Relaxed structures from a DFT study of Co on Ir's site at the 1/2⟨110⟩ 60° dislocation in Ir (Fm-3m)

They can include metastable forms and reference structures, such as a clean host or a free molecule. Learned potentials proposed many of the starting structures, and made any amorphous part.

The defect in the dipole's cell (CoIr629, net moment 0.4 μB), relaxed in PBEsol with the first 420 atoms held:
630
Lattice="41.2196 0 -0.6772 1.2199 26.5685 0.7014 0 0 8.1259" pbc="T T T"
Ir 24.336 1.26 -0.314
Ir 35.643 3.057 -0.193
Ir 30.854 3.17 -0.224
Ir 26.027 3.374 -0.24
Ir 32.51 5.323 -0.163
Ir 27.737 5.492 -0.171
Ir 22.82 5.698 -0.175
Ir 40.429 3.069 -0.131
Ir 37.247 5.254 -0.142
Ir 34.148 7.5 -0.118
Ir 38.822 7.468 -0.115
Ir 29.502 7.641 -0.119
Ir 24.94 7.872 -0.109
Ir 20.484 8.04 -0.073
Ir 26.536 10.019 -0.053
Ir 16.011 7.983 0.024
Ir 21.998 10.23 -0.01
Ir 23.564 12.403 0.025
Ir 17.475 10.246 0.074
Ir 19.005 12.484 0.07
Ir 15.953 14.682 0.139
Ir 20.551 14.695 0.09
Ir 22.118 16.889 0.12
Ir 12.946 10.178 0.213
Ir 14.444 12.432 0.158
Ir 11.351 14.57 0.23
Ir 23.715 19.074 0.159
Ir 11.497 7.925 0.259
Ir 9.859 12.287 0.304
Ir 23.893 25.694 0.313
Ir 8.376 9.992 0.387
Ir 5.27 12.09 0.448
Ir 6.76 14.384 0.36
Ir 2.274 7.549 0.544
Ir 6.922 7.704 0.468
Ir 3.773 9.811 0.503
Ir 2.463 0.949 0.604
Ir 3.997 3.19 0.607
Ir 0.762 5.301 0.563
Ir 5.506 5.436 0.586
Ir 7.292 1.122 0.678
Ir 8.803 3.365 0.669
Ir 10.305 5.602 0.677
Ir 12.145 1.304 0.775
Ir 17.028 1.386 0.948
Ir 13.699 3.519 0.879
Ir 21.9 1.357 1.022
Ir 18.641 3.585 1.041
Ir 26.766 1.15 1.052
Ir 33.252 3.097 1.143
Ir 28.447 3.265 1.122
Ir 23.597 3.489 1.104
Ir 15.245 5.711 1.092
Ir 38.034 3.048 1.187
Ir 34.88 5.274 1.2
Ir 39.614 5.263 1.228
Ir 30.131 5.398 1.186
Ir 25.317 5.599 1.183
Ir 20.22 5.746 1.175
Ir 36.484 7.469 1.239
Ir 41.159 7.496 1.235
Ir 31.819 7.558 1.235
Ir 27.206 7.746 1.238
Ir 18.258 8.008 1.315
Ir 22.705 7.995 1.259
Ir 24.265 10.141 1.319
Ir 19.733 10.259 1.379
Ir 25.842 12.299 1.363
Ir 21.284 12.469 1.398
Ir 22.851 14.649 1.43
Ir 5.482 23.209 1.39
Ir 6.988 25.452 1.382
Ir 13.752 7.978 1.495
Ir 15.216 10.219 1.49
Ir 16.726 12.467 1.462
Ir 13.652 14.636 1.533
Ir 18.251 14.704 1.465
Ir 15.171 16.891 1.512
Ir 19.802 16.921 1.481
Ir 12.038 19.034 1.535
Ir 16.707 19.131 1.51
Ir 21.382 19.122 1.511
Ir 8.789 21.141 1.481
Ir 13.537 21.285 1.504
Ir 18.272 21.353 1.531
Ir 10.291 23.387 1.456
Ir 15.081 23.522 1.514
Ir 11.82 25.629 1.454
Ir 12.154 12.372 1.579
Ir 9.054 14.484 1.645
Ir 10.546 16.768 1.584
Ir 7.398 18.868 1.626
Ir 23.007 21.306 1.554
Ir 24.653 23.467 1.613
Ir 19.867 23.557 1.579
Ir 16.652 25.742 1.564
Ir 21.483 25.749 1.647
Ir 9.222 7.81 1.74
Ir 10.664 10.097 1.656
Ir 7.565 12.187 1.735
Ir 5.95 16.577 1.71
Ir 26.309 25.604 1.682
Ir 6.079 9.893 1.807
Ir 4.466 14.286 1.794
Ir 0.049 0.886 1.904
Ir 1.602 3.119 1.934
Ir 3.131 5.362 1.928
Ir 4.603 7.618 1.871
Ir 1.461 9.747 1.895
Ir 2.972 12.011 1.86
Ir 4.875 1.031 1.997
Ir 6.399 3.274 1.99
Ir 7.892 5.521 1.958
Ir 9.719 1.218 2.072
Ir 11.224 3.461 2.081
Ir 14.583 1.353 2.225
Ir 19.468 1.397 2.347
Ir 16.165 3.555 2.34
Ir 12.782 5.647 2.277
Ir 24.336 1.26 2.395
Ir 21.138 3.581 2.435
Ir 35.643 3.057 2.515
Ir 30.854 3.17 2.485
Ir 26.027 3.374 2.469
Ir 32.51 5.323 2.546
Ir 27.737 5.492 2.538
Ir 17.706 5.741 2.507
Ir 22.82 5.698 2.534
Ir 40.429 3.069 2.577
Ir 37.247 5.254 2.567
Ir 34.148 7.5 2.59
Ir 38.822 7.468 2.594
Ir 29.502 7.641 2.589
Ir 24.94 7.872 2.6
Ir 20.484 8.04 2.636
Ir 16.011 7.983 2.732
Ir 26.536 10.019 2.656
Ir 21.998 10.23 2.698
Ir 23.564 12.403 2.733
Ir 4.559 25.355 2.693
Ir 17.475 10.246 2.783
Ir 19.005 12.484 2.778
Ir 15.953 14.682 2.848
Ir 20.551 14.695 2.799
Ir 17.486 16.921 2.847
Ir 22.118 16.889 2.828
Ir 6.395 21.055 2.807
Ir 11.166 21.22 2.848
Ir 7.888 23.301 2.78
Ir 12.688 23.464 2.837
Ir 9.407 25.544 2.772
Ir 12.946 10.178 2.922
Ir 14.444 12.432 2.867
Ir 11.351 14.57 2.938
Ir 12.857 16.839 2.896
Ir 9.711 18.96 2.923
Ir 14.371 19.093 2.871
Ir 19.045 19.142 2.863
Ir 23.715 19.074 2.867
Ir 15.905 21.333 2.87
Ir 20.639 21.343 2.898
Ir 17.475 23.554 2.904
Ir 14.233 25.7 2.857
Ir 11.497 7.925 2.968
Ir 9.859 12.287 3.013
Ir 8.244 16.68 2.993
Ir 22.258 23.529 2.953
Ir 23.893 25.694 3.022
Ir 19.07 25.762 2.969
Ir 8.376 9.992 3.096
Ir 6.76 14.384 3.069
Ir 5.106 18.754 3.079
Ir 6.922 7.704 3.177
Ir 3.773 9.811 3.212
Ir 5.27 12.09 3.156
Ir 2.463 0.949 3.312
Ir 3.997 3.19 3.316
Ir 0.762 5.301 3.272
Ir 5.506 5.436 3.295
Ir 2.274 7.549 3.253
Ir 7.292 1.122 3.386
Ir 8.803 3.365 3.377
Ir 10.305 5.602 3.386
Ir 12.145 1.304 3.484
Ir 13.699 3.519 3.587
Ir 17.028 1.386 3.657
Ir 21.9 1.357 3.731
Ir 18.641 3.585 3.749
Ir 26.766 1.15 3.761
Ir 28.447 3.265 3.831
Ir 23.597 3.489 3.813
Ir 15.245 5.711 3.801
Ir 38.034 3.048 3.895
Ir 33.252 3.097 3.852
Ir 34.88 5.274 3.908
Ir 39.614 5.263 3.937
Ir 30.131 5.398 3.894
Ir 25.317 5.599 3.892
Ir 20.22 5.746 3.883
Ir 36.484 7.469 3.947
Ir 41.159 7.496 3.944
Ir 31.819 7.558 3.943
Ir 27.206 7.746 3.947
Ir 18.258 8.008 4.023
Ir 22.705 7.995 3.968
Ir 24.265 10.141 4.028
Ir 19.733 10.259 4.088
Ir 25.842 12.299 4.071
Ir 21.284 12.469 4.106
Ir 22.851 14.649 4.139
Ir 5.482 23.209 4.098
Ir 6.988 25.452 4.091
Ir 13.752 7.978 4.203
Ir 15.216 10.219 4.199
Ir 16.726 12.467 4.17
Ir 13.652 14.636 4.241
Ir 18.251 14.704 4.174
Ir 15.171 16.891 4.221
Ir 19.802 16.921 4.19
Ir 12.038 19.034 4.244
Ir 16.707 19.132 4.218
Ir 21.382 19.122 4.219
Ir 8.789 21.141 4.19
Ir 13.537 21.285 4.213
Ir 18.272 21.353 4.239
Ir 10.291 23.387 4.164
Ir 15.081 23.522 4.222
Ir 11.82 25.629 4.163
Ir 12.154 12.372 4.288
Ir 10.546 16.768 4.292
Ir 7.398 18.868 4.335
Ir 23.007 21.306 4.263
Ir 24.653 23.467 4.322
Ir 19.867 23.557 4.287
Ir 16.652 25.742 4.273
Ir 9.222 7.81 4.449
Ir 10.664 10.097 4.365
Ir 7.565 12.187 4.444
Ir 9.054 14.484 4.353
Ir 5.95 16.577 4.419
Ir 26.309 25.604 4.39
Ir 21.483 25.749 4.355
Ir 6.079 9.893 4.516
Ir 4.466 14.286 4.503
Ir 0.049 0.886 4.613
Ir 1.602 3.119 4.642
Ir 3.131 5.362 4.637
Ir 4.603 7.618 4.579
Ir 1.461 9.747 4.604
Ir 2.972 12.011 4.569
Ir 4.875 1.031 4.705
Ir 6.399 3.274 4.699
Ir 7.892 5.521 4.667
Ir 9.719 1.218 4.78
Ir 11.224 3.461 4.79
Ir 14.583 1.353 4.933
Ir 16.165 3.555 5.048
Ir 12.782 5.647 4.985
Ir 24.336 1.26 5.103
Ir 19.468 1.397 5.056
Ir 21.138 3.581 5.144
Ir 35.643 3.057 5.224
Ir 30.854 3.17 5.194
Ir 26.027 3.374 5.178
Ir 27.737 5.492 5.246
Ir 17.706 5.741 5.216
Ir 22.82 5.698 5.243
Ir 40.429 3.069 5.286
Ir 32.51 5.323 5.254
Ir 37.247 5.254 5.275
Ir 34.148 7.5 5.299
Ir 38.822 7.468 5.302
Ir 29.502 7.641 5.298
Ir 24.94 7.872 5.308
Ir 20.484 8.04 5.344
Ir 16.011 7.983 5.441
Ir 26.536 10.019 5.365
Ir 21.998 10.23 5.407
Ir 23.564 12.403 5.442
Ir 4.559 25.355 5.402
Ir 17.475 10.246 5.492
Ir 19.005 12.484 5.487
Ir 20.551 14.695 5.508
Ir 22.118 16.889 5.537
Ir 6.395 21.055 5.516
Ir 7.888 23.301 5.489
Ir 12.688 23.464 5.546
Ir 9.407 25.544 5.481
Ir 12.946 10.178 5.63
Ir 14.444 12.432 5.576
Ir 11.351 14.57 5.647
Ir 15.953 14.682 5.556
Ir 12.857 16.839 5.605
Ir 17.486 16.921 5.556
Ir 9.711 18.96 5.631
Ir 14.371 19.093 5.58
Ir 19.045 19.142 5.572
Ir 23.715 19.074 5.576
Ir 11.166 21.22 5.557
Ir 15.905 21.333 5.579
Ir 20.639 21.343 5.607
Ir 17.475 23.554 5.613
Ir 14.233 25.7 5.565
Ir 11.497 7.925 5.676
Ir 9.859 12.287 5.722
Ir 8.244 16.68 5.702
Ir 22.258 23.529 5.662
Ir 23.893 25.694 5.73
Ir 19.07 25.762 5.678
Ir 8.376 9.992 5.804
Ir 6.76 14.384 5.778
Ir 5.106 18.754 5.788
Ir 6.922 7.704 5.885
Ir 3.773 9.811 5.921
Ir 5.27 12.09 5.865
Ir 2.463 0.949 6.021
Ir 3.997 3.19 6.024
Ir 0.762 5.301 5.981
Ir 5.506 5.436 6.003
Ir 2.274 7.549 5.961
Ir 7.292 1.122 6.095
Ir 8.803 3.365 6.086
Ir 10.305 5.602 6.094
Ir 12.145 1.304 6.192
Ir 13.699 3.519 6.296
Ir 17.028 1.386 6.366
Ir 21.9 1.357 6.439
Ir 26.766 1.15 6.47
Ir 28.447 3.265 6.539
Ir 23.597 3.489 6.521
Ir 18.641 3.585 6.458
Ir 15.245 5.711 6.509
Ir 38.034 3.048 6.604
Ir 33.252 3.097 6.561
Ir 34.88 5.274 6.617
Ir 39.614 5.263 6.645
Ir 30.131 5.398 6.603
Ir 25.317 5.599 6.6
Ir 20.22 5.746 6.592
Ir 36.484 7.469 6.656
Ir 41.159 7.496 6.652
Ir 31.819 7.558 6.652
Ir 27.206 7.746 6.655
Ir 18.258 8.008 6.732
Ir 22.705 7.995 6.677
Ir 24.265 10.141 6.737
Ir 19.733 10.259 6.796
Ir 25.842 12.299 6.78
Ir 21.284 12.469 6.815
Ir 22.851 14.649 6.848
Ir 5.482 23.209 6.807
Ir 6.988 25.452 6.799
Ir 13.752 7.978 6.912
Ir 15.216 10.219 6.908
Ir 16.726 12.467 6.879
Ir 18.251 14.704 6.882
Ir 15.171 16.891 6.929
Ir 19.802 16.921 6.899
Ir 16.707 19.132 6.927
Ir 21.382 19.122 6.928
Ir 8.789 21.141 6.899
Ir 13.537 21.285 6.922
Ir 18.272 21.353 6.948
Ir 10.291 23.387 6.873
Ir 15.081 23.522 6.931
Ir 11.82 25.629 6.871
Ir 12.154 12.372 6.997
Ir 13.652 14.636 6.95
Ir 10.546 16.768 7.001
Ir 7.398 18.868 7.043
Ir 12.038 19.034 6.952
Ir 23.007 21.306 6.971
Ir 24.653 23.467 7.03
Ir 19.867 23.557 6.996
Ir 16.652 25.742 6.982
Ir 10.664 10.097 7.074
Ir 9.054 14.484 7.062
Ir 5.95 16.577 7.128
Ir 26.309 25.604 7.099
Ir 21.483 25.749 7.064
Ir 9.222 7.81 7.158
Ir 6.079 9.893 7.224
Ir 7.565 12.187 7.153
Ir 4.466 14.286 7.211
Ir 0.049 0.886 7.322
Ir 3.131 5.362 7.346
Ir 4.603 7.618 7.288
Ir 1.461 9.747 7.313
Ir 2.972 12.011 7.277
Ir 4.875 1.031 7.414
Ir 1.602 3.119 7.351
Ir 6.399 3.274 7.407
Ir 7.892 5.521 7.376
Ir 9.719 1.218 7.489
Ir 11.224 3.461 7.498
Ir 14.583 1.353 7.642
Ir 12.782 5.647 7.694
Ir 19.468 1.397 7.765
Ir 16.165 3.555 7.757
Ir 21.138 3.581 7.852
Ir 17.706 5.741 7.925
Ir 4.559 25.355 8.11
Ir 6.395 21.055 8.225
Ir 7.888 23.301 8.198
Ir 9.407 25.544 8.19
Ir 12.857 16.839 8.313
Ir 17.486 16.921 8.265
Ir 9.711 18.96 8.34
Ir 14.371 19.093 8.289
Ir 19.045 19.142 8.28
Ir 11.166 21.22 8.266
Ir 15.905 21.333 8.287
Ir 20.639 21.343 8.316
Ir 12.688 23.464 8.254
Ir 17.475 23.554 8.321
Ir 14.233 25.7 8.274
Ir 8.244 16.68 8.411
Ir 22.258 23.529 8.371
Ir 19.07 25.762 8.387
Ir 5.106 18.754 8.497
Ir 34.02 0.871 -0.261
Ir 29.191 1.039 -0.292
Ir 38.844 0.851 -0.192
Ir 35.734 9.694 -0.085
Ir 40.366 9.704 -0.111
Ir 31.113 9.81 -0.073
Ir 37.292 11.902 -0.063
Ir 38.821 14.137 -0.053
Ir 40.333 16.382 -0.076
Ir 41.796 18.629 -0.053
Ir 32.692 11.983 -0.033
Ir 28.12 12.186 -0.006
Ir 34.266 14.157 0.004
Ir 29.713 14.356 0.037
Ir 35.815 16.364 0.037
Ir 25.147 14.571 0.064
Ir 31.3 16.521 0.084
Ir 26.732 16.742 0.108
Ir 37.247 18.613 0.135
Ir 32.93 18.661 0.168
Ir 28.352 18.904 0.158
Ir 35.167 20.793 0.245
Ir 30.178 21.049 0.212
Ir 25.383 21.24 0.206
Ir 40.234 20.882 0.27
Ir 36.805 22.996 0.336
Ir 31.902 23.156 0.286
Ir 27.057 23.379 0.269
Ir 28.733 25.497 0.338
Ir 3.661 16.478 0.445
Ir 38.455 25.205 0.427
Ir 33.598 25.273 0.367
Ir 2.17 14.213 0.515
Ir 41.778 23.072 0.465
Ir 0.67 11.954 0.552
Ir 36.429 0.844 1.12
Ir 31.611 0.939 1.076
Ir 33.42 9.737 1.276
Ir 38.051 9.682 1.259
Ir 28.818 9.906 1.289
Ir 34.991 11.926 1.308
Ir 39.59 11.916 1.265
Ir 30.403 12.079 1.335
Ir 36.543 14.126 1.334
Ir 41.102 14.163 1.254
Ir 38.069 16.367 1.334
Ir 3.972 20.984 1.346
Ir 2.131 25.277 1.272
Ir 31.989 14.244 1.375
Ir 27.433 14.47 1.406
Ir 33.57 16.408 1.413
Ir 39.527 18.626 1.4
Ir 29.023 16.637 1.451
Ir 24.429 16.828 1.468
Co 35.087 18.523 1.482
Ir 30.643 18.79 1.505
Ir 26.041 19.001 1.513
Ir 32.645 20.934 1.569
Ir 37.768 20.861 1.588
Ir 27.773 21.152 1.564
Ir 29.474 23.274 1.631
Ir 34.349 23.033 1.663
Ir 39.318 23.039 1.74
Ir 36.024 25.213 1.745
Ir 31.162 25.384 1.704
Ir 40.908 25.241 1.846
Ir 1.381 16.412 1.886
Ir 2.835 18.654 1.852
Ir 34.02 0.871 2.448
Ir 29.191 1.039 2.416
Ir 1.479 20.936 2.423
Ir 38.847 0.853 2.517
Ir 35.734 9.694 2.623
Ir 40.366 9.704 2.598
Ir 31.114 9.811 2.636
Ir 37.292 11.902 2.643
Ir 40.332 16.383 2.632
Ir 32.692 11.983 2.676
Ir 28.119 12.185 2.702
Ir 38.82 14.139 2.652
Ir 34.266 14.158 2.71
Ir 29.713 14.356 2.745
Ir 35.81 16.374 2.724
Ir 41.796 18.628 2.651
Ir 3.047 23.115 2.667
Ir 25.147 14.571 2.773
Ir 31.299 16.518 2.789
Ir 26.732 16.742 2.816
Ir 32.919 18.648 2.821
Ir 37.253 18.6 2.776
Ir 28.352 18.904 2.864
Ir 35.226 20.826 2.91
Ir 30.179 21.049 2.919
Ir 25.383 21.24 2.915
Ir 40.239 20.883 2.98
Ir 36.824 23.008 3.044
Ir 31.902 23.155 2.994
Ir 27.057 23.379 2.978
Ir 28.733 25.497 3.047
Ir 38.46 25.209 3.133
Ir 33.597 25.273 3.076
Ir 2.17 14.212 3.225
Ir 3.662 16.478 3.154
Ir 41.779 23.074 3.174
Ir 0.67 11.954 3.262
Ir 36.43 0.844 3.828
Ir 31.611 0.937 3.785
Ir 33.42 9.738 3.984
Ir 38.051 9.684 3.968
Ir 28.818 9.905 3.998
Ir 34.991 11.924 4.016
Ir 39.588 11.919 3.974
Ir 30.401 12.074 4.043
Ir 36.544 14.13 4.037
Ir 41.101 14.164 3.962
Ir 38.073 16.366 4.04
Ir 2.131 25.277 3.981
Ir 31.987 14.24 4.083
Ir 27.433 14.468 4.114
Ir 33.559 16.402 4.12
Ir 39.527 18.621 4.094
Ir 3.97 20.984 4.055
Ir 29.021 16.635 4.159
Ir 24.43 16.828 4.177
Ir 35.084 18.557 4.205
Ir 30.643 18.787 4.203
Ir 26.045 19.001 4.222
Ir 32.629 20.931 4.276
Ir 37.766 20.857 4.294
Ir 27.77 21.151 4.273
Ir 29.471 23.273 4.339
Ir 34.347 23.032 4.367
Ir 39.315 23.039 4.448
Ir 31.161 25.384 4.413
Ir 36.026 25.213 4.453
Ir 1.38 16.413 4.594
Ir 2.832 18.654 4.562
Ir 40.907 25.24 4.554
Ir 29.191 1.039 5.125
Ir 1.469 20.934 5.13
Ir 34.019 0.87 5.157
Ir 38.848 0.854 5.226
Ir 35.735 9.694 5.332
Ir 40.366 9.704 5.307
Ir 31.113 9.81 5.344
Ir 40.332 16.385 5.34
Ir 37.289 11.91 5.352
Ir 32.692 11.983 5.385
Ir 28.118 12.183 5.411
Ir 38.821 14.141 5.362
Ir 34.266 14.155 5.42
Ir 35.825 16.344 5.443
Ir 41.785 18.63 5.366
Ir 3.043 23.113 5.375
Ir 29.712 14.353 5.454
Ir 25.147 14.572 5.481
Ir 31.292 16.513 5.5
Ir 26.733 16.743 5.525
Ir 37.306 18.578 5.507
Ir 32.866 18.649 5.559
Ir 28.364 18.905 5.574
Ir 35.236 20.862 5.645
Ir 30.181 21.047 5.628
Ir 25.384 21.239 5.624
Ir 40.232 20.88 5.689
Ir 31.901 23.155 5.703
Ir 27.057 23.379 5.686
Ir 36.836 23.011 5.757
Ir 38.463 25.213 5.844
Ir 33.6 25.267 5.784
Ir 28.733 25.497 5.755
Ir 2.17 14.213 5.933
Ir 3.661 16.478 5.862
Ir 41.778 23.072 5.883
Ir 0.669 11.954 5.97
Ir 36.43 0.844 6.537
Ir 31.611 0.938 6.493
Ir 33.42 9.737 6.693
Ir 38.05 9.685 6.676
Ir 28.818 9.905 6.707
Ir 34.992 11.923 6.725
Ir 39.589 11.918 6.682
Ir 41.101 14.164 6.671
Ir 2.13 25.277 6.69
Ir 30.401 12.073 6.751
Ir 36.544 14.126 6.753
Ir 31.987 14.24 6.793
Ir 27.433 14.469 6.823
Ir 33.559 16.4 6.833
Ir 38.076 16.362 6.757
Ir 39.525 18.627 6.833
Ir 3.973 20.984 6.764
Ir 29.021 16.637 6.87
Ir 24.43 16.828 6.885
Ir 35.09 18.544 6.865
Ir 30.646 18.791 6.936
Ir 26.045 19.001 6.93
Ir 32.63 20.933 6.98
Ir 37.766 20.852 6.999
Ir 27.773 21.151 6.981
Ir 29.473 23.274 7.048
Ir 34.354 23.029 7.082
Ir 31.162 25.384 7.121
Ir 39.309 23.038 7.156
Ir 36.026 25.212 7.162
Ir 1.379 16.413 7.302
Ir 2.832 18.654 7.269
Ir 40.905 25.239 7.263
Ir 1.477 20.936 7.84
Ir 3.046 23.114 8.084
